Relaxed structures from a DFT study of Cr at the coincidence interface of Cu(111) with O-terminated α-Al2O3(0001)

They can include metastable forms and reference structures, such as a clean host or a free molecule. Learned potentials proposed many of the starting structures, and made any amorphous part.

A periodic cell (Al32CrCu90O60, net moment 3.2 μB), relaxed in r2SCAN with the first 33 atoms held:
183
Lattice="8.8491 2.1896 0 -6.3208 6.5688 0 -5.0566 1.4597 24.2337" pbc="T T T"
Al -5.668 4.018 20.464
Al -1.266 5.081 20.464
Al -8.868 7.306 20.464
Al -4.425 8.388 20.479
Al -0.605 2.545 20.688
Al 3.775 3.622 20.688
Al -3.803 5.859 20.688
Al 0.632 6.928 20.709
O 2.323 3.228 21.606
O -3.418 7.313 21.606
O -5.859 8.053 21.606
O -2.062 2.115 21.668
O -4.718 2.909 21.668
O -0.275 4.017 21.669
O -2.702 4.812 21.668
O -5.242 5.409 21.669
O -1.436 9.169 21.669
O 1.787 5.976 21.751
O -7.97 6.215 21.751
O -0.77 6.404 21.751
Cu -3.16 3.279 22.769
Cu 0.541 5.309 23.058
Cu -6.769 5.469 23.058
Cu -0.724 7.817 23.058
Cu -5.756 3.238 23.263
Cu -1.898 5.547 23.263
Cu -8.148 7.62 23.263
Cu -0.692 3.242 23.363
Cu 1.855 3.245 23.362
Cu -4.363 5.435 23.363
Cu -5.639 7.639 23.362
Cu -10.747 7.728 23.363
Cu -3.169 7.71 23.362
Cu -3.207 3.24 0.846
Cu 3.074 1.029 1.018
Cu 0.575 1.094 1.047
Cu -0.696 3.246 1.034
Cu 1.892 3.218 1.031
Cu 4.392 3.257 1.046
Cu 6.875 3.258 1.041
Cu -4.463 5.41 1.034
Cu -1.938 5.393 1.035
Cu 0.606 5.424 1.118
Cu 3.143 5.448 1.056
Cu -0.691 7.607 1.115
Cu 1.85 7.641 1.119
Cu -3.257 4.637 3.046
Cu -0.729 0.312 3.106
Cu -1.998 2.489 3.053
Cu 0.546 2.492 3.08
Cu 3.08 2.457 3.073
Cu 5.602 2.474 3.107
Cu -0.723 4.662 3.097
Cu 1.831 4.654 3.109
Cu 4.355 4.659 3.071
Cu -4.527 6.849 3.071
Cu -2.002 6.834 3.09
Cu 3.077 6.85 3.107
Cu 0.55 6.855 3.137
Cu -0.767 1.723 5.131
Cu 1.76 1.707 5.114
Cu 4.295 1.701 5.127
Cu -2.031 3.892 5.114
Cu 0.5 3.902 5.136
Cu 3.042 3.88 5.13
Cu 5.569 3.89 5.133
Cu -5.821 6.089 5.127
Cu -3.296 6.071 5.108
Cu -0.757 6.086 5.131
Cu 4.298 6.066 5.125
Cu 1.78 6.081 5.155
Cu 0.513 8.286 5.151
Cu -4.6 5.3 7.139
Cu -2.043 5.313 7.141
Cu -3.343 7.507 7.137
Cu 0.452 0.94 7.163
Cu -3.325 3.106 7.168
Cu -0.808 3.133 7.182
Cu 1.711 3.132 7.166
Cu 4.267 3.135 7.185
Cu 6.794 3.136 7.211
Cu 0.474 5.319 7.187
Cu 3.001 5.284 7.188
Cu -0.792 7.521 7.154
Cu 1.725 7.511 7.183
Cu -3.321 4.541 9.125
Cu -2.09 6.756 9.136
Cu 0.413 2.331 9.227
Cu 2.942 2.394 9.166
Cu -0.802 4.533 9.247
Cu -4.678 6.704 9.172
Cu 0.368 6.719 9.226
Cu 2.91 6.703 9.177
Cu -0.849 8.939 9.235
Cu -2.101 2.377 9.272
Cu 1.675 4.552 9.276
Cu 4.25 4.596 9.316
Cu -7.147 6.719 9.27
Cu -4.573 5.02 11.048
Cu -3.399 7.425 11.016
Cu -2.127 5.307 11.117
Cu -2.108 0.892 11.198
Cu 1.58 3.007 11.219
Cu 4.112 3.052 11.248
Cu 1.584 7.295 11.175
Cu -0.859 3.05 11.294
Cu 2.895 5.143 11.342
Cu -0.958 7.541 11.302
Cu 0.358 5.231 11.466
Cu -3.257 3.139 11.68
Cr -5.778 6.825 12.203
O -7.585 6.312 12.745
O -1.984 2.196 12.827
O 2.52 3.267 12.829
O 1.722 5.98 12.797
O -3.791 7.222 12.794
O 0.404 1.808 12.913
O -4.686 2.873 12.881
O -0.254 4.029 12.891
O -2.747 4.886 12.856
O -5.169 5.342 12.902
O -0.676 6.581 12.87
O -1.35 9.152 12.851
Al -1.263 5.174 13.812
Al -8.764 7.327 13.821
Al -5.689 3.95 13.884
Al -4.372 8.513 13.88
Al 3.884 3.632 14.036
Al -0.636 2.667 14.143
Al -3.764 5.843 14.091
Al 0.672 6.919 14.074
O -2.241 6.173 15.043
O -0.309 8.14 15.035
O -3.471 1.76 15.052
O 0.927 2.878 15.103
O -1.649 3.797 15.084
O -4.3 4.382 15.083
O 2.812 4.818 15.078
O -6.663 5.039 15.054
O 0.134 5.482 15.071
O -4.799 7.053 15.053
O -7.425 7.691 15.054
O -3 8.763 15.053
Al -1.85 7.69 15.935
Al -3.15 3.3 15.956
Al 1.288 4.406 15.967
Al -6.296 6.582 15.955
Al -5.665 4.022 16.422
Al -1.249 5.127 16.405
Al -8.818 7.319 16.397
Al -4.406 8.406 16.423
O -1.478 9.025 17.25
O -2.165 2.288 17.259
O -4.504 2.949 17.269
O 2.258 3.382 17.269
O -0.086 4.062 17.274
O -2.759 4.65 17.266
O -5.334 5.567 17.266
O 1.673 5.746 17.276
O -7.669 6.238 17.264
O -0.898 6.668 17.261
O -3.234 7.331 17.25
O -5.921 7.927 17.263
Al -0.617 2.566 18.138
Al 3.81 3.649 18.137
Al -3.779 5.852 18.136
Al 0.646 6.944 18.148
Al -3.151 3.29 18.6
Al 1.278 4.38 18.614
Al -6.312 6.579 18.61
Al -1.89 7.663 18.6
O 0.754 2.872 19.438
O -4.749 6.878 19.434
O -2.936 8.863 19.432
O -3.67 1.789 19.463
O -1.6 3.584 19.465
O -4.194 4.481 19.464
O 2.83 4.702 19.464
O -6.832 5.082 19.491
O 0.237 5.573 19.491
O -2.389 6.155 19.46
O -7.376 7.758 19.46
O -0.341 7.962 19.486

A periodic cell (Al32CrCu89O60, net moment 3.5 μB), relaxed in r2SCAN with the first 33 atoms held:
182
Lattice="8.8491 2.1896 0 -6.3208 6.5688 0 -5.0566 1.4597 24.2337" pbc="T T T"
Al -5.668 4.018 20.464
Al -1.266 5.081 20.464
Al -8.868 7.306 20.464
Al -4.425 8.388 20.479
Al -0.605 2.545 20.688
Al 3.775 3.622 20.688
Al -3.803 5.859 20.688
Al 0.632 6.928 20.709
O 2.323 3.228 21.606
O -3.418 7.313 21.606
O -5.859 8.053 21.606
O -2.062 2.115 21.668
O -4.718 2.909 21.668
O -0.275 4.017 21.669
O -2.702 4.812 21.668
O -5.242 5.409 21.669
O -1.436 9.169 21.669
O 1.787 5.976 21.751
O -7.97 6.215 21.751
O -0.77 6.404 21.751
Cu -3.16 3.279 22.769
Cu 0.541 5.309 23.058
Cu -6.769 5.469 23.058
Cu -0.724 7.817 23.058
Cu -5.756 3.238 23.263
Cu -1.898 5.547 23.263
Cu -8.148 7.62 23.263
Cu -0.692 3.242 23.363
Cu 1.855 3.245 23.362
Cu -4.363 5.435 23.363
Cu -5.639 7.639 23.362
Cu -10.747 7.728 23.363
Cu -3.169 7.71 23.362
Cu -3.15 3.259 0.866
Cu 1.946 3.24 1.043
Cu 3.138 1.043 1.052
Cu 0.637 1.113 1.052
Cu -0.642 3.264 1.06
Cu 4.45 3.275 1.056
Cu 6.935 3.275 1.066
Cu -4.409 5.429 1.054
Cu -1.885 5.414 1.06
Cu 0.658 5.443 1.136
Cu 3.199 5.468 1.062
Cu -0.635 7.628 1.135
Cu 1.904 7.656 1.136
Cu -0.613 0.346 3.141
Cu -1.884 2.527 3.104
Cu 0.66 2.528 3.107
Cu 3.195 2.499 3.103
Cu 5.717 2.515 3.143
Cu -3.148 4.677 3.094
Cu -0.617 4.702 3.146
Cu 1.941 4.692 3.135
Cu 4.469 4.699 3.097
Cu -4.418 6.883 3.105
Cu -1.891 6.871 3.136
Cu 3.184 6.882 3.142
Cu 0.654 6.89 3.176
Cu 1.933 1.759 5.149
Cu -0.591 1.781 5.181
Cu 4.469 1.763 5.176
Cu -4.39 3.93 5.186
Cu 3.209 3.941 5.173
Cu -1.871 3.956 5.195
Cu 0.661 3.96 5.183
Cu 5.74 3.954 5.192
Cu -5.653 6.129 5.18
Cu -3.141 6.126 5.171
Cu -0.611 6.149 5.204
Cu 1.93 6.129 5.202
Cu 0.684 8.341 5.202
Cu 0.698 0.984 7.207
Cu 1.921 3.198 7.202
Cu 4.489 3.214 7.243
Cu -4.376 5.354 7.244
Cu -3.099 7.595 7.195
Cu -0.554 7.62 7.243
Cu -1.811 1.016 7.27
Cu -3.113 3.195 7.27
Cu -0.595 3.212 7.262
Cu -1.861 5.415 7.264
Cu 0.644 5.402 7.255
Cu 3.182 5.37 7.261
Cu 1.96 7.557 7.258
Cu 3.165 2.524 9.247
Cu -4.231 6.8 9.239
Cu 0.664 2.324 9.257
Cu -1.847 2.426 9.33
Cu -3.053 4.639 9.325
Cu -0.63 4.64 9.348
Cu 1.8 4.593 9.294
Cu 4.405 4.679 9.318
Cu -6.806 6.744 9.317
Cu 0.704 6.846 9.332
Cu -1.766 6.986 9.27
Cu 5.76 2.554 9.355
Cu -5.606 4.602 9.361
Cu -2.333 6.073 11.337
Cu -1.078 1.177 11.387
Cu -3.481 1.934 11.413
Cu -1.707 3.674 11.393
Cu -4.193 4.377 11.426
Cu 2.856 4.817 11.372
Cu 0.369 5.446 11.396
Cu -5.073 6.958 11.416
Cu 2.078 7.414 11.41
Cu -0.419 7.817 11.35
Cu 0.863 3.099 11.45
Cr -2.819 8.675 11.688
O -3.481 7.311 12.687
O 0.409 1.593 12.819
O -2.057 2.157 12.832
O 4.83 2.659 12.775
O 2.46 3.186 12.787
O -0.289 3.983 12.826
O -2.759 4.855 12.839
O -5.175 5.465 12.839
O 1.698 5.938 12.797
O -0.777 6.532 12.796
O 0.95 8.355 12.788
O 4.14 5.057 12.864
Al -5.699 4.036 13.814
Al -1.266 5.126 13.809
Al -8.83 7.293 13.822
Al -4.477 8.394 13.861
Al -0.652 2.574 14.037
Al 0.629 6.938 14.023
Al 3.793 3.697 14.11
Al -3.8 5.805 14.07
O -3.52 1.743 15.042
O 0.892 2.852 15.042
O -1.654 3.753 15.039
O 2.756 4.844 15.047
O -6.697 5.036 15.035
O 0.105 5.479 15.036
O -2.272 6.144 15.024
O -4.8 7.02 15.029
O -7.47 7.66 15.038
O -0.39 8.123 15.021
O -3.049 8.749 15.013
O -4.324 4.364 15.056
Al -3.16 3.287 15.934
Al 1.245 4.392 15.937
Al -6.325 6.568 15.925
Al -1.896 7.67 15.927
Al -5.697 4.015 16.393
Al -1.27 5.115 16.384
Al -8.846 7.299 16.391
Al -4.428 8.4 16.407
O -2.186 2.276 17.245
O -4.527 2.943 17.245
O 2.239 3.377 17.238
O -0.106 4.048 17.247
O -2.777 4.638 17.244
O -5.352 5.558 17.245
O -0.921 6.655 17.25
O -3.259 7.323 17.235
O -5.942 7.918 17.235
O -1.508 9.015 17.24
O 1.646 5.735 17.259
O -7.691 6.226 17.253
Al -0.633 2.555 18.128
Al 3.79 3.648 18.13
Al -3.796 5.84 18.127
Al 0.627 6.934 18.14
Al -3.162 3.283 18.588
Al 1.266 4.377 18.599
Al -6.323 6.57 18.596
Al -1.902 7.659 18.596
O 0.748 2.868 19.424
O -4.758 6.874 19.425
O -2.947 8.861 19.424
O -3.678 1.784 19.455
O -1.608 3.582 19.455
O -4.2 4.477 19.454
O 2.821 4.698 19.453
O -6.839 5.076 19.483
O 0.229 5.569 19.483
O -2.397 6.15 19.451
O -7.381 7.754 19.451
O -0.35 7.958 19.481

A periodic cell (Al32CrCu89O60, net moment 3.5 μB), relaxed in r2SCAN with the first 33 atoms held:
182
Lattice="8.8491 2.1896 0 -6.3208 6.5688 0 -5.0566 1.4597 24.2337" pbc="T T T"
Al -5.668 4.018 20.464
Al -1.266 5.081 20.464
Al -8.868 7.306 20.464
Al -4.425 8.388 20.479
Al -0.605 2.545 20.688
Al 3.775 3.622 20.688
Al -3.803 5.859 20.688
Al 0.632 6.928 20.709
O 2.323 3.228 21.606
O -3.418 7.313 21.606
O -5.859 8.053 21.606
O -2.062 2.115 21.668
O -4.718 2.909 21.668
O -0.275 4.017 21.669
O -2.702 4.812 21.668
O -5.242 5.409 21.669
O -1.436 9.169 21.669
O 1.787 5.976 21.751
O -7.97 6.215 21.751
O -0.77 6.404 21.751
Cu -3.16 3.279 22.769
Cu 0.541 5.309 23.058
Cu -6.769 5.469 23.058
Cu -0.724 7.817 23.058
Cu -5.756 3.238 23.263
Cu -1.898 5.547 23.263
Cu -8.148 7.62 23.263
Cu -0.692 3.242 23.363
Cu 1.855 3.245 23.362
Cu -4.363 5.435 23.363
Cu -5.639 7.639 23.362
Cu -10.747 7.728 23.363
Cu -3.169 7.71 23.362
Cu -3.141 3.268 0.863
Cu 0.646 1.122 1.048
Cu 1.954 3.248 1.042
Cu 3.145 1.05 1.053
Cu -0.635 3.273 1.058
Cu 4.458 3.283 1.053
Cu 6.942 3.283 1.065
Cu -4.402 5.437 1.053
Cu -1.877 5.423 1.061
Cu 0.667 5.452 1.133
Cu 3.207 5.475 1.059
Cu -0.627 7.636 1.136
Cu 1.912 7.663 1.135
Cu -0.599 0.358 3.135
Cu -1.867 2.545 3.099
Cu 0.675 2.543 3.102
Cu 3.212 2.514 3.099
Cu 5.732 2.53 3.143
Cu -3.134 4.694 3.094
Cu -0.601 4.719 3.142
Cu 1.957 4.707 3.129
Cu 4.488 4.717 3.089
Cu -4.404 6.897 3.104
Cu -1.876 6.888 3.138
Cu 3.199 6.894 3.139
Cu 0.669 6.904 3.177
Cu 1.957 1.781 5.141
Cu -0.569 1.796 5.169
Cu 4.491 1.786 5.177
Cu -4.365 3.954 5.189
Cu -1.848 3.984 5.186
Cu 0.685 3.983 5.174
Cu 3.238 3.967 5.159
Cu 5.769 3.981 5.184
Cu -5.635 6.143 5.173
Cu 1.953 6.147 5.201
Cu -3.118 6.151 5.174
Cu -0.59 6.172 5.207
Cu 0.703 8.359 5.204
Cu 0.731 0.998 7.186
Cu -0.565 3.228 7.23
Cu 1.963 3.237 7.178
Cu 4.534 3.256 7.228
Cu -4.348 5.389 7.248
Cu -3.068 7.625 7.199
Cu -1.784 1.039 7.267
Cu -3.072 3.229 7.268
Cu -1.831 5.443 7.271
Cu 0.673 5.431 7.253
Cu 3.217 5.4 7.261
Cu -0.537 7.643 7.259
Cu 1.978 7.58 7.258
Cu 0.75 2.36 9.182
Cu 3.234 2.595 9.198
Cu -1.796 2.442 9.334
Cu -0.594 4.61 9.315
Cu 1.846 4.65 9.307
Cu -5.598 4.653 9.345
Cu -3.028 4.676 9.327
Cu 4.454 4.746 9.329
Cu -6.764 6.792 9.307
Cu -4.189 6.849 9.255
Cu -1.741 6.992 9.304
Cu 5.798 2.57 9.356
Cu 0.711 6.882 9.356
Cu -1.124 1.147 11.383
Cu 0.608 3.084 11.363
Cu -1.857 3.685 11.406
Cu 5.313 3.977 11.407
Cu -4.253 4.356 11.393
Cu 0.174 5.492 11.371
Cu -2.506 6.149 11.358
Cu -5.064 6.984 11.425
Cu 2.051 7.448 11.401
Cu -0.505 7.891 11.428
Cu -2.832 8.581 11.443
Cr 2.654 4.68 11.674
O 2.416 3.236 12.733
O 1.742 5.886 12.71
O 0.395 1.599 12.787
O -2.063 2.155 12.824
O -0.304 3.988 12.829
O -2.774 4.829 12.828
O 4.074 5.045 12.809
O -5.21 5.425 12.827
O -0.75 6.518 12.837
O -3.496 7.261 12.793
O 0.965 8.314 12.829
O 4.828 2.651 12.865
Al -1.287 5.117 13.815
Al -8.845 7.293 13.818
Al -4.461 8.392 13.808
Al -5.684 4.057 13.866
Al -0.655 2.567 14.035
Al -3.806 5.852 14.03
Al 3.822 3.626 14.111
Al 0.584 6.951 14.079
O 0.893 2.85 15.016
O -1.655 3.746 15.041
O -4.32 4.375 15.048
O 2.764 4.831 15.017
O -6.714 5.021 15.039
O 0.11 5.468 15.038
O -2.273 6.132 15.035
O -4.826 7.024 15.027
O -7.478 7.656 15.035
O -3.07 8.742 15.03
O -3.522 1.756 15.057
O -0.397 8.129 15.061
Al -3.16 3.294 15.937
Al 1.251 4.378 15.928
Al -6.333 6.57 15.926
Al -1.911 7.662 15.936
Al -5.696 4.011 16.411
Al -1.272 5.112 16.387
Al -8.854 7.301 16.396
Al -4.438 8.391 16.385
O -4.53 2.941 17.247
O 2.235 3.372 17.23
O -0.107 4.044 17.244
O -2.78 4.636 17.247
O -5.356 5.556 17.245
O -3.267 7.321 17.236
O -5.946 7.918 17.234
O -1.514 9.012 17.249
O -2.189 2.276 17.251
O 1.644 5.731 17.255
O -7.693 6.225 17.255
O -0.925 6.65 17.256
Al -0.634 2.554 18.128
Al 3.784 3.644 18.13
Al -3.799 5.841 18.128
Al 0.625 6.932 18.141
Al -3.163 3.281 18.592
Al 1.263 4.374 18.596
Al -6.326 6.571 18.596
Al -1.904 7.659 18.598
O 0.747 2.866 19.424
O -4.76 6.873 19.425
O -2.95 8.86 19.426
O -3.68 1.784 19.457
O -1.608 3.582 19.457
O -4.201 4.476 19.454
O 2.819 4.697 19.451
O -6.839 5.075 19.482
O 0.229 5.568 19.482
O -2.399 6.149 19.452
O -7.382 7.754 19.453
O -0.351 7.957 19.483

A periodic cell (Al32CrCu89O60, net moment 3.5 μB), relaxed in r2SCAN with the first 33 atoms held:
182
Lattice="8.8491 2.1896 0 -6.3208 6.5688 0 -5.0566 1.4597 24.2337" pbc="T T T"
Al -5.668 4.018 20.464
Al -1.266 5.081 20.464
Al -8.868 7.306 20.464
Al -4.425 8.388 20.479
Al -0.605 2.545 20.688
Al 3.775 3.622 20.688
Al -3.803 5.859 20.688
Al 0.632 6.928 20.709
O 2.323 3.228 21.606
O -3.418 7.313 21.606
O -5.859 8.053 21.606
O -2.062 2.115 21.668
O -4.718 2.909 21.668
O -0.275 4.017 21.669
O -2.702 4.812 21.668
O -5.242 5.409 21.669
O -1.436 9.169 21.669
O 1.787 5.976 21.751
O -7.97 6.215 21.751
O -0.77 6.404 21.751
Cu -3.16 3.279 22.769
Cu 0.541 5.309 23.058
Cu -6.769 5.469 23.058
Cu -0.724 7.817 23.058
Cu -5.756 3.238 23.263
Cu -1.898 5.547 23.263
Cu -8.148 7.62 23.263
Cu -0.692 3.242 23.363
Cu 1.855 3.245 23.362
Cu -4.363 5.435 23.363
Cu -5.639 7.639 23.362
Cu -10.747 7.728 23.363
Cu -3.169 7.71 23.362
Cu -3.15 3.289 0.865
Cu 0.638 1.143 1.045
Cu 1.946 3.272 1.049
Cu 3.136 1.073 1.051
Cu -0.643 3.293 1.056
Cu 4.449 3.304 1.054
Cu 6.933 3.304 1.062
Cu -1.886 5.446 1.064
Cu -4.408 5.459 1.057
Cu 0.658 5.472 1.134
Cu 3.2 5.497 1.059
Cu -0.636 7.656 1.135
Cu 1.904 7.685 1.135
Cu -0.615 0.402 3.135
Cu -1.886 2.586 3.097
Cu 0.658 2.584 3.103
Cu 3.196 2.556 3.104
Cu 5.716 2.571 3.142
Cu -3.15 4.738 3.099
Cu -0.617 4.759 3.139
Cu 1.944 4.751 3.132
Cu 4.47 4.759 3.094
Cu -4.421 6.943 3.105
Cu -1.893 6.931 3.138
Cu 3.185 6.941 3.142
Cu 0.655 6.947 3.173
Cu 1.931 1.845 5.149
Cu 4.468 1.848 5.181
Cu -0.595 1.861 5.172
Cu -4.391 4.021 5.19
Cu -1.873 4.045 5.186
Cu 0.663 4.044 5.17
Cu 3.213 4.026 5.172
Cu 5.74 4.041 5.185
Cu -5.657 6.216 5.18
Cu -3.145 6.218 5.173
Cu -0.61 6.233 5.197
Cu 1.933 6.211 5.198
Cu 0.68 8.419 5.202
Cu 0.694 1.1 7.207
Cu -0.598 3.321 7.232
Cu 1.919 3.312 7.197
Cu 4.503 3.33 7.248
Cu 0.647 5.515 7.239
Cu -3.102 7.717 7.205
Cu -1.818 1.117 7.262
Cu -3.111 3.311 7.26
Cu -4.38 5.479 7.252
Cu -1.866 5.536 7.252
Cu 3.195 5.475 7.261
Cu -0.564 7.721 7.255
Cu 1.954 7.658 7.255
Cu 0.648 2.484 9.249
Cu 3.178 2.717 9.229
Cu -1.842 2.542 9.305
Cu -5.619 4.731 9.343
Cu -3.045 4.781 9.309
Cu -0.626 4.775 9.294
Cu 1.804 4.755 9.273
Cu -6.797 6.863 9.297
Cu -4.237 6.969 9.252
Cu -1.795 7.117 9.301
Cu 5.777 2.662 9.38
Cu 4.453 4.829 9.357
Cu 0.678 6.979 9.352
Cu -1.669 3.832 11.325
Cu -1.007 1.295 11.352
Cu -4.232 4.471 11.351
Cu 2.804 4.779 11.376
Cu -6.804 5.288 11.419
Cu 0.358 5.502 11.381
Cu -2.421 6.197 11.382
Cu -5.038 6.958 11.446
Cu -0.504 7.9 11.41
Cu -2.926 8.593 11.437
Cu 0.932 3.134 11.489
Cr -3.546 1.946 11.689
O 0.379 1.576 12.822
O -2.083 2.119 12.772
O 4.877 2.702 12.786
O 2.438 3.217 12.833
O -0.319 3.95 12.831
O -2.764 4.803 12.801
O 4.162 5.027 12.813
O -5.2 5.417 12.825
O 1.716 5.912 12.787
O -0.765 6.503 12.794
O -3.476 7.238 12.809
O 0.951 8.33 12.82
Al -5.7 4.022 13.827
Al -1.28 5.106 13.802
Al -4.441 8.379 13.818
Al -8.815 7.242 13.868
Al -3.805 5.828 14.034
Al 0.628 6.904 14.023
Al -0.616 2.573 14.072
Al 3.759 3.62 14.11
O -3.526 1.73 15.028
O 0.906 2.835 15.047
O -1.66 3.725 15.031
O -4.318 4.353 15.03
O 2.771 4.83 15.039
O -6.7 5.017 15.041
O 0.105 5.45 15.033
O -2.269 6.112 15.029
O -4.815 7.011 15.035
O -7.471 7.656 15.041
O -0.386 8.095 15.044
O -3.047 8.721 15.045
Al -3.168 3.275 15.927
Al 1.254 4.376 15.935
Al -6.323 6.556 15.928
Al -1.899 7.64 15.936
Al -5.696 4.006 16.393
Al -1.27 5.099 16.381
Al -8.853 7.287 16.41
Al -4.429 8.381 16.394
O -2.188 2.266 17.245
O -4.527 2.932 17.24
O 2.238 3.365 17.238
O -0.107 4.036 17.245
O -2.779 4.625 17.241
O -5.351 5.545 17.246
O -3.26 7.31 17.241
O -5.943 7.908 17.239
O -1.51 9.002 17.249
O 1.646 5.724 17.256
O -7.689 6.216 17.255
O -0.921 6.639 17.254
Al -0.632 2.547 18.128
Al 3.787 3.639 18.13
Al -3.796 5.831 18.127
Al 0.627 6.924 18.141
Al -3.162 3.277 18.587
Al 1.266 4.369 18.597
Al -6.322 6.566 18.597
Al -1.904 7.652 18.599
O 0.747 2.863 19.426
O -4.758 6.869 19.427
O -2.947 8.857 19.427
O -3.679 1.781 19.454
O -1.608 3.578 19.455
O -4.199 4.472 19.454
O 2.821 4.695 19.452
O -6.839 5.072 19.483
O 0.231 5.564 19.483
O -2.397 6.144 19.453
O -7.381 7.75 19.452
O -0.35 7.954 19.482

A periodic cell (Al32CrCu89O60, net moment 3.4 μB), relaxed in r2SCAN with the first 33 atoms held:
182
Lattice="8.8491 2.1896 0 -6.3208 6.5688 0 -5.0566 1.4597 24.2337" pbc="T T T"
Al -5.668 4.018 20.464
Al -1.266 5.081 20.464
Al -8.868 7.306 20.464
Al -4.425 8.388 20.479
Al -0.605 2.545 20.688
Al 3.775 3.622 20.688
Al -3.803 5.859 20.688
Al 0.632 6.928 20.709
O 2.323 3.228 21.606
O -3.418 7.313 21.606
O -5.859 8.053 21.606
O -2.062 2.115 21.668
O -4.718 2.909 21.668
O -0.275 4.017 21.669
O -2.702 4.812 21.668
O -5.242 5.409 21.669
O -1.436 9.169 21.669
O 1.787 5.976 21.751
O -7.97 6.215 21.751
O -0.77 6.404 21.751
Cu -3.16 3.279 22.769
Cu 0.541 5.309 23.058
Cu -6.769 5.469 23.058
Cu -0.724 7.817 23.058
Cu -5.756 3.238 23.263
Cu -1.898 5.547 23.263
Cu -8.148 7.62 23.263
Cu -0.692 3.242 23.363
Cu 1.855 3.245 23.362
Cu -4.363 5.435 23.363
Cu -5.639 7.639 23.362
Cu -10.747 7.728 23.363
Cu -3.169 7.71 23.362
Cu -3.158 3.282 0.866
Cu 0.629 1.135 1.05
Cu 3.128 1.065 1.052
Cu -0.65 3.287 1.058
Cu 1.938 3.265 1.051
Cu 4.441 3.295 1.056
Cu 6.925 3.297 1.064
Cu -1.893 5.438 1.064
Cu -4.417 5.451 1.057
Cu 0.65 5.465 1.137
Cu 3.191 5.488 1.062
Cu -0.643 7.649 1.138
Cu 1.895 7.678 1.137
Cu -0.632 0.388 3.141
Cu 3.181 2.54 3.106
Cu -1.9 2.572 3.099
Cu 0.643 2.57 3.107
Cu 5.7 2.557 3.147
Cu -3.166 4.725 3.098
Cu -0.632 4.747 3.147
Cu 1.926 4.735 3.139
Cu 4.456 4.743 3.094
Cu -4.436 6.928 3.107
Cu -1.907 6.915 3.143
Cu 3.166 6.922 3.141
Cu 0.638 6.933 3.183
Cu -0.616 1.843 5.18
Cu 1.909 1.825 5.152
Cu 4.448 1.826 5.185
Cu -4.415 3.996 5.187
Cu -1.9 4.029 5.187
Cu 0.637 4.023 5.182
Cu 3.193 4.005 5.17
Cu 5.723 4.021 5.189
Cu -5.681 6.186 5.174
Cu -3.167 6.197 5.179
Cu -0.632 6.212 5.216
Cu 1.907 6.186 5.21
Cu 0.658 8.401 5.215
Cu 0.665 1.056 7.199
Cu -0.644 3.308 7.249
Cu 1.894 3.291 7.203
Cu 4.482 3.304 7.239
Cu -4.409 5.44 7.246
Cu -3.132 7.692 7.21
Cu -1.834 1.098 7.281
Cu -3.145 3.289 7.264
Cu 3.163 5.447 7.267
Cu -1.902 5.512 7.273
Cu 0.613 5.477 7.27
Cu 1.923 7.621 7.264
Cu -0.592 7.693 7.272
Cu 3.178 2.676 9.222
Cu -4.258 6.897 9.24
Cr 0.596 2.445 9.346
Cu -1.943 2.514 9.334
Cu -3.089 4.745 9.341
Cu 1.793 4.755 9.308
Cu 4.401 4.792 9.337
Cu -6.851 6.784 9.315
Cu -1.832 7.086 9.322
Cu 5.745 2.611 9.365
Cu -5.622 4.701 9.367
Cu -0.691 4.77 9.355
Cu 0.639 6.934 9.373
Cu -1.043 1.227 11.393
Cu -1.695 3.697 11.417
Cu 5.347 4.031 11.423
Cu -4.213 4.291 11.424
Cu 2.874 4.653 11.395
Cu 0.364 5.485 11.412
Cu -2.426 6.131 11.399
Cu -5.042 6.935 11.449
Cu 2.053 7.426 11.428
Cu -0.515 7.911 11.433
Cu -2.88 8.59 11.451
Cu 0.924 3.146 11.586
O 0.418 1.58 12.816
O -2.031 2.155 12.83
O 4.857 2.638 12.804
O 2.442 3.219 12.832
O -2.75 4.811 12.826
O 4.158 5.053 12.833
O -5.194 5.412 12.802
O 1.694 5.929 12.795
O -0.762 6.5 12.796
O -3.481 7.225 12.797
O 0.96 8.345 12.792
O -0.3 3.974 12.862
Al -5.697 4.003 13.818
Al -1.273 5.117 13.833
Al -8.842 7.287 13.819
Al -4.419 8.38 13.837
Al -3.804 5.824 14.046
Al 0.631 6.925 14.04
Al -0.639 2.557 14.071
Al 3.805 3.639 14.06
O -3.52 1.736 15.041
O 0.902 2.834 15.044
O -4.316 4.361 15.039
O 2.777 4.825 15.039
O -6.69 5.022 15.035
O 0.111 5.466 15.046
O -2.268 6.123 15.037
O -4.809 7.012 15.036
O -7.47 7.644 15.041
O -0.38 8.108 15.036
O -3.042 8.738 15.042
O -1.65 3.738 15.053
Al -3.165 3.279 15.928
Al 1.261 4.376 15.929
Al -6.322 6.558 15.928
Al -1.893 7.657 15.929
Al -5.693 4.005 16.387
Al -1.267 5.104 16.395
Al -8.847 7.291 16.389
Al -4.424 8.387 16.395
O -2.185 2.267 17.249
O -4.525 2.938 17.247
O 2.24 3.367 17.243
O -5.351 5.546 17.249
O -3.257 7.315 17.243
O -5.938 7.91 17.242
O -0.101 4.039 17.253
O -2.776 4.63 17.25
O 1.651 5.727 17.259
O -7.688 6.22 17.257
O -0.919 6.645 17.259
O -1.503 9.006 17.25
Al -0.631 2.548 18.127
Al 3.792 3.641 18.126
Al -3.796 5.835 18.127
Al 0.631 6.927 18.139
Al -3.161 3.279 18.586
Al 1.268 4.371 18.595
Al -6.322 6.566 18.594
Al -1.901 7.655 18.595
O 0.749 2.865 19.431
O -4.759 6.87 19.43
O -2.945 8.858 19.431
O -3.678 1.783 19.46
O -1.608 3.579 19.461
O -4.198 4.473 19.46
O 2.821 4.696 19.458
O -6.837 5.074 19.488
O 0.233 5.565 19.488
O -2.396 6.148 19.458
O -7.379 7.75 19.457
O -0.349 7.955 19.488
